Relaxed surfaces of LaSn3 (Pm-3m)

Miller indices refer to the conventional cell with roughly a = 4.8 Å. A slab's termination, or an adsorbate's site, needn't be the most stable one. Unless it was free, the lattice is the bulk crystal's, which may come from another functional.

A (111) slab with O added as an adsorbate (4 La, 1 O and 12 Sn atoms), relaxed in r2SCAN with the first 8 atoms held:
17
Lattice="6.7891 0 0 3.3946 5.8796 0 0 0 23.955" pbc="T T F"
Sn 3.395 0.195 6.593
Sn 1.866 2.842 6.593
Sn 4.923 2.842 6.593
La 0 0 6.774
Sn 1.79 1.033 9.281
Sn 5 1.033 9.281
Sn 3.395 3.813 9.281
La 6.789 3.92 9.395
La 3.426 1.92 12.024
Sn 4.966 4.982 12.113
Sn 6.78 1.943 12.24
Sn 8.367 4.777 12.258
Sn 8.305 3.004 14.805
Sn 6.541 5.484 14.752
Sn 4.777 2.998 14.923
La 6.534 0.152 15.111
O 5.622 1.66 16.213

A (111) slab with O added as an adsorbate (4 La, 1 O and 12 Sn atoms), relaxed in r2SCAN with the first 8 atoms held:
17
Lattice="6.7891 0 0 3.3946 5.8796 0 0 0 23.955" pbc="T T F"
Sn 3.395 0.195 6.593
Sn 1.866 2.842 6.593
Sn 4.923 2.842 6.593
La 0 0 6.774
Sn 1.79 1.033 9.281
Sn 5 1.033 9.281
Sn 3.395 3.813 9.281
La 6.789 3.92 9.395
La 3.395 1.902 12.001
Sn 6.789 1.903 12.029
Sn 5.182 4.803 12.273
Sn 8.396 4.803 12.273
La 6.789 0.12 14.844
Sn 5.185 3.075 14.901
Sn 8.393 3.075 14.901
Sn 6.789 5.723 14.948
O 3.395 3.917 15.708

A (111) slab with O added as an adsorbate (4 La, 1 O and 12 Sn atoms), relaxed in r2SCAN with the first 8 atoms held:
17
Lattice="6.7891 0 0 3.3946 5.8796 0 0 0 23.955" pbc="T T F"
Sn 3.395 0.195 6.593
Sn 1.866 2.842 6.593
Sn 4.923 2.842 6.593
La 0 0 6.774
Sn 1.79 1.033 9.281
Sn 5 1.033 9.281
Sn 3.395 3.813 9.281
La 6.789 3.92 9.395
La 3.417 1.947 12.042
Sn 6.832 2.017 12.133
Sn 8.459 4.834 12.133
Sn 5.132 4.876 12.211
La 6.753 0.021 14.848
Sn 8.259 3.071 14.776
Sn 5.165 2.992 14.89
Sn 6.78 5.79 14.89
O 5.078 4.908 15.891

A (111) slab with O added as an adsorbate (4 La, 1 O and 12 Sn atoms), relaxed in r2SCAN with the first 8 atoms held:
17
Lattice="6.7891 0 0 3.3946 5.8796 0 0 0 23.955" pbc="T T F"
Sn 3.395 0.195 6.593
Sn 1.866 2.842 6.593
Sn 4.923 2.842 6.593
La 0 0 6.774
Sn 1.79 1.033 9.281
Sn 5 1.033 9.281
Sn 3.395 3.813 9.281
La 6.789 3.92 9.395
La 3.395 1.96 12.01
Sn 6.789 1.838 12.253
Sn 4.986 4.961 12.253
Sn 8.592 4.961 12.253
Sn 5.279 3.048 14.686
Sn 8.3 3.048 14.686
Sn 6.789 5.664 14.686
La 0 0 16.149
O 0 0 17.963

A (111) slab (4 La and 12 Sn atoms), relaxed in r2SCAN with the first 8 atoms held:
16
Lattice="6.7891 0 0 3.3946 5.8796 0 0 0 23.955" pbc="T T F"
Sn 3.395 0.195 6.593
Sn 1.866 2.842 6.593
Sn 4.923 2.842 6.593
La 0 0 6.774
Sn 1.79 1.033 9.281
Sn 5 1.033 9.281
Sn 3.395 3.813 9.281
La 6.789 3.92 9.395
La 3.397 1.958 12.063
Sn 6.792 2.062 12.144
Sn 5.183 4.847 12.143
Sn 8.4 4.847 12.145
La 3.399 5.877 14.656
Sn 5.279 3.042 14.826
Sn 8.311 3.041 14.826
Sn 6.794 5.663 14.823
